Relaxed structures from a DFT study of Be on Al's site in GaAlAs2 (P-4m2)

They can include metastable forms and reference structures, such as a clean host or a free molecule. Learned potentials proposed many of the starting structures, and made any amorphous part.

A periodic cell (Al11As24BeGa12, charge -1), relaxed in r2SCAN:
48
Lattice="-4.0142 -8.0284 -5.6691 4.0142 -8.0284 5.6691 -8.0284 4.0142 5.6691" pbc="T T T"
Ga -4.004 -7.976 -5.617
Al -2.014 -10.001 -2.814
Al -5.972 -6.008 -2.846
Be -2.007 -6.019 -2.821
As -2.012 -7.902 -1.542
As -2.012 -4.139 -1.538
As -1.988 -12.036 -1.414
As -6.017 -8.022 -1.43
As -6.035 -4.009 -1.408
Ga -0.056 -8.024 -0.05
Ga -3.968 -4.018 -0.053
Ga -4.008 -12.041 -0.003
Ga -3.963 -8.02 -0.048
Ga -0.057 -4.021 -0.044
Ga 0.01 -12.091 0.056
Ga -8.034 -3.965 0.051
As -4.005 -10.021 1.408
As 0.004 -10.022 1.408
As -8.036 -6.019 1.426
As -4.016 -6.019 1.404
As -0.008 -6.026 1.408
As -4.028 -2.024 1.409
As -0.002 -2.018 1.405
As 0.135 -14.048 1.537
As -8.167 -2.007 1.531
Al -6.012 -10.029 2.839
Al -1.997 -10.038 2.836
Al -6.019 -6.023 2.834
Al -2.015 -6.029 2.833
Al 1.997 -6.021 2.836
Al -6.068 -2.01 2.801
Al -2.011 -2 2.823
Al 2.004 -10.069 2.858
As -6.03 -4.008 4.239
As -2.011 -4.012 4.24
As -6.031 -0.01 4.239
As -6.017 -12.035 4.259
As -6.023 -8.026 4.258
As -2.023 -8.034 4.261
As 2.024 -8.032 4.256
Ga -4.026 -8.077 5.719
Ga 0.004 -8.031 5.67
Ga -4.022 -4.021 5.671
Ga -4.017 0.008 5.661
As -4.013 -6.027 7.1
As 0.019 -6.019 7.099
As -4.014 -2.004 7.091
Al -1.999 -6.016 8.515

A periodic cell (Al23As48BeGa24, charge -1), relaxed in r2SCAN:
96
Lattice="8.0284 0 -11.3381 4.0142 12.0426 -5.6691 8.0284 4.0142 11.3381" pbc="T T T"
Al 10.039 10.041 -14.17
As 14.048 12.166 -12.855
As 10.037 8.031 -12.756
As 10.043 12.049 -12.759
Ga 12.092 12.054 -11.379
Ga 8.039 0.053 -11.292
Ga 8.043 3.964 -11.292
Ga 8.028 8.019 -11.331
Ga 12.048 8.026 -11.33
Ga 8.036 12.042 -11.34
As 8.033 6.012 -9.912
As 12.038 6.015 -9.914
As 8.028 10.034 -9.913
As 12.043 10.049 -9.927
As 16.058 14.051 -9.926
As 8.152 2.007 -9.819
Al 6.077 2.007 -8.522
Be 10.036 2.007 -8.501
Al 6.026 6.02 -8.5
Al 10.036 5.972 -8.481
Al 6.02 10.046 -8.494
Al 10.039 10.039 -8.5
Al 14.049 10.032 -8.513
As 10.033 3.893 -7.186
As 6.03 4.011 -7.093
As 6.021 8.032 -7.087
As 10.035 8.016 -7.099
As 14.044 8.028 -7.09
As 6.022 12.047 -7.076
As 10.022 12.048 -7.077
As 14.049 12.041 -7.098
Ga 4.022 4.017 -5.675
Ga 8.078 4.005 -5.71
Ga 11.991 4.001 -5.718
Ga 4.01 8.039 -5.663
Ga 8.032 8.033 -5.662
Ga 12.033 8.022 -5.665
Ga 12.04 12.048 -5.672
Ga 16.05 12.039 -5.666
Ga 8.02 12.09 -5.622
As 8.029 2.008 -4.258
As 8.029 6.009 -4.258
As 12.036 6.001 -4.262
As 4.015 2.009 -4.246
As 4.014 6.023 -4.245
As 4.018 10.045 -4.243
As 8.023 10.041 -4.244
As 12.043 10.036 -4.245
As 16.059 10.031 -4.24
As 12.019 14.05 -4.24
As 16.053 14.051 -4.246
Al 2.01 2.007 -2.824
Al 6.03 2.008 -2.835
Al 10.036 2.008 -2.847
Al 2.011 6.014 -2.821
Al 6.024 6.019 -2.832
Al 10.033 6.024 -2.843
Al 14.038 6.018 -2.836
Al 10.03 10.039 -2.834
Al 14.05 10.025 -2.825
Al 6.021 10.088 -2.812
Al 14.037 14.047 -2.838
As 2.011 4.011 -1.407
As 6.006 4.01 -1.41
As 10.035 4.016 -1.427
As 14.063 4.021 -1.408
As 6.02 8.044 -1.431
As 10.032 8.028 -1.421
As 14.065 8.018 -1.406
As 10.029 12.047 -1.423
As 14.046 12.04 -1.42
Ga 4.007 3.963 0.049
Ga 8.024 4.009 -0.005
Ga 12.044 4.02 -0.004
Ga 8.02 8.026 0
Ga 12.044 8.021 -0.002
Ga 12.031 12.04 0
Ga 7.978 12.057 -0.047
As 8.031 6.016 1.424
As 12.065 6.02 1.431
As 12.042 10.031 1.424
As 8.021 10.051 1.402
As 12.042 14.052 1.424
As 3.892 2.005 1.519
Al 5.967 2.007 2.816
Al 6.017 6.018 2.834
Al 10.046 6.022 2.832
Al 10.025 10.042 2.824
Al 10.03 14.06 2.836
As 6.015 4.011 4.245
As 10.036 4.014 4.246
As 10.034 8.034 4.243
As 10.03 12.046 4.247
Ga 8.02 4.018 5.664
Ga 8.024 8.026 5.669
As 8.027 6.02 7.096

A periodic cell (Al11As24BeGa12, charge -1), relaxed in HSE06:
48
Lattice="-4.0142 -8.0284 -5.6691 4.0142 -8.0284 5.6691 -8.0284 4.0142 5.6691" pbc="T T T"
Ga -4.004 -7.976 -5.617
Al -2.014 -10.001 -2.814
Al -5.972 -6.008 -2.846
Be -2.007 -6.019 -2.821
As -2.012 -7.902 -1.542
As -2.012 -4.139 -1.538
As -1.988 -12.036 -1.414
As -6.017 -8.022 -1.43
As -6.035 -4.009 -1.408
Ga -0.056 -8.024 -0.05
Ga -3.968 -4.018 -0.053
Ga -4.008 -12.041 -0.003
Ga -3.963 -8.02 -0.048
Ga -0.057 -4.021 -0.044
Ga 0.01 -12.091 0.056
Ga -8.034 -3.965 0.051
As -4.005 -10.021 1.408
As 0.004 -10.022 1.408
As -8.036 -6.019 1.426
As -4.016 -6.019 1.404
As -0.008 -6.026 1.408
As -4.028 -2.024 1.409
As -0.002 -2.018 1.405
As 0.135 -14.048 1.537
As -8.167 -2.007 1.531
Al -6.012 -10.029 2.839
Al -1.997 -10.038 2.836
Al -6.019 -6.023 2.834
Al -2.015 -6.029 2.833
Al 1.997 -6.021 2.836
Al -6.068 -2.01 2.801
Al -2.011 -2 2.823
Al 2.004 -10.069 2.858
As -6.03 -4.008 4.239
As -2.011 -4.012 4.24
As -6.031 -0.01 4.239
As -6.017 -12.035 4.259
As -6.023 -8.026 4.258
As -2.023 -8.034 4.261
As 2.024 -8.032 4.256
Ga -4.026 -8.077 5.719
Ga 0.004 -8.031 5.67
Ga -4.022 -4.021 5.671
Ga -4.017 0.008 5.661
As -4.013 -6.027 7.1
As 0.019 -6.019 7.099
As -4.014 -2.004 7.091
Al -1.999 -6.016 8.515

A periodic cell (Al11As24BeGa12, net moment 1 μB), relaxed in HSE06:
48
Lattice="-4.0142 -8.0284 -5.6691 4.0142 -8.0284 5.6691 -8.0284 4.0142 5.6691" pbc="T T T"
Al -5.98 -6.01 -2.854
Al -2.018 -9.997 -2.827
As -2.016 -7.898 -1.53
As -2.021 -4.14 -1.527
As -2.002 -12.035 -1.414
As -6.029 -8.023 -1.428
As -6.039 -4.008 -1.41
Ga -3.976 -8.012 -0.058
Ga -0.055 -8.022 -0.055
Ga -3.979 -4.023 -0.056
Ga -0.056 -4.021 -0.056
Ga 0.004 -16.007 0.036
Ga 0.003 -12.084 0.035
Ga -8.041 -3.962 0.03
As -4.011 -10.016 1.404
As -0.005 -10.024 1.417
As -8.041 -6.013 1.424
As -4.024 -6.021 1.413
As -0.016 -6.022 1.413
As -4.035 -2.02 1.407
As -0.013 -2.017 1.413
As 0.121 -14.043 1.531
As -8.168 -2.009 1.532
Al 2.003 -10.069 2.844
Al -6.016 -10.026 2.826
Al -2.01 -10.036 2.827
Al -6.028 -6.022 2.826
Al -2.022 -6.028 2.827
Al 1.993 -6.019 2.825
Be -10.041 -2.008 2.823
Al -6.07 -2.011 2.795
Al -2.025 -2.002 2.817
As -6.035 -4.01 4.242
As -2.016 -4.013 4.244
As -6.031 -0.007 4.241
As -6.026 -12.033 4.255
As -6.026 -8.027 4.258
As -2.031 -8.034 4.262
As 2.014 -8.032 4.257
Ga -4.032 -8.076 5.707
Ga -0.005 -8.027 5.658
Ga -4.027 -4.016 5.659
Ga -0.002 -4.012 5.66
Ga -4.022 0.006 5.655
As -4.016 -6.023 7.098
As 0.014 -6.019 7.098
As -4.019 -2.005 7.095
Al -2.003 -6.016 8.503

A periodic cell (Al11As24BeGa12, charge -1), relaxed in DD-RSH-CAM:
48
Lattice="-4.0142 -8.0284 -5.6691 4.0142 -8.0284 5.6691 -8.0284 4.0142 5.6691" pbc="T T T"
Ga -4.003 -7.978 -5.614
Al -2.013 -10.001 -2.814
Al -5.97 -6.008 -2.846
Be -2.009 -6.02 -2.821
As -2.009 -7.903 -1.549
As -2.015 -4.139 -1.546
As -1.99 -12.037 -1.423
As -6.019 -8.023 -1.438
As -6.033 -4.009 -1.415
Ga -3.963 -8.016 -0.051
Ga -4.007 -12.043 0.001
Ga -0.056 -8.026 -0.047
Ga -8.034 -3.961 0.049
Ga -3.967 -4.021 -0.049
Ga -0.058 -4.019 -0.047
Ga 0.01 -12.088 0.054
As -4.005 -10.018 1.412
As 0.004 -10.024 1.418
As -8.036 -6.016 1.429
As -4.016 -6.021 1.414
As -0.008 -6.023 1.412
As -4.028 -2.021 1.413
As -0.002 -2.02 1.415
As 0.135 -14.045 1.541
As -8.167 -2.009 1.541
Al -6.01 -10.029 2.839
Al -1.999 -10.038 2.836
Al -6.02 -6.024 2.834
Al -2.013 -6.029 2.832
Al 1.996 -6.022 2.836
Al -6.066 -2.01 2.801
Al -2.013 -2.001 2.823
Al 2.006 -10.069 2.858
As 2.026 -8.033 4.249
As -6.032 -4.008 4.231
As -2.009 -4.013 4.233
As -6.028 -0.01 4.232
As -6.019 -12.035 4.251
As -6.021 -8.026 4.251
As -2.026 -8.034 4.253
Ga -4.026 -8.079 5.723
Ga 0.004 -8.028 5.667
Ga -4.023 -4.018 5.669
Ga -4.016 0.006 5.665
As -4.013 -6.024 7.104
As 0.019 -6.022 7.109
As -4.014 -2.006 7.101
Al -2.001 -6.016 8.514

A periodic cell (Al11As24BeGa12, net moment 1 μB), relaxed in DD-RSH-CAM:
48
Lattice="-4.0142 -8.0284 -5.6691 4.0142 -8.0284 5.6691 -8.0284 4.0142 5.6691" pbc="T T T"
Al -5.981 -6.011 -2.854
Al -2.021 -9.996 -2.826
As -2.018 -7.896 -1.537
As -2.018 -4.141 -1.533
As -2 -12.035 -1.419
As -6.026 -8.023 -1.433
As -6.041 -4.008 -1.416
Ga -3.974 -8.014 -0.056
Ga -0.056 -8.021 -0.057
Ga -3.979 -4.021 -0.058
Ga -0.056 -4.023 -0.055
Ga 0.003 -16.004 0.034
Ga 0.003 -12.086 0.036
Ga -8.04 -3.964 0.032
As -4.011 -10.019 1.412
As -0.005 -10.023 1.418
As -8.042 -6.016 1.432
As -4.024 -6.019 1.415
As -0.016 -6.025 1.422
As -4.036 -2.022 1.415
As -0.012 -2.015 1.415
As 0.122 -14.045 1.54
As -8.169 -2.007 1.536
Al 2.001 -10.07 2.845
Al -6.017 -10.026 2.826
Al -2.007 -10.036 2.827
Al -6.026 -6.021 2.827
Al -2.024 -6.028 2.827
Al 1.994 -6.019 2.825
Be -10.039 -2.007 2.823
Al -6.073 -2.011 2.795
Al -2.023 -2.001 2.817
As -6.034 -4.009 4.238
As -2.018 -4.013 4.237
As -6.034 -0.007 4.235
As -6.024 -12.033 4.251
As -6.029 -8.027 4.252
As -2.029 -8.034 4.257
As 2.012 -8.032 4.25
Ga -4.032 -8.075 5.705
Ga -0.004 -8.029 5.659
Ga -4.026 -4.017 5.66
Ga -0.002 -4.011 5.658
Ga -4.023 0.007 5.653
As -4.016 -6.025 7.106
As 0.014 -6.017 7.101
As -4.019 -2.003 7.097
Al -2.001 -6.015 8.503
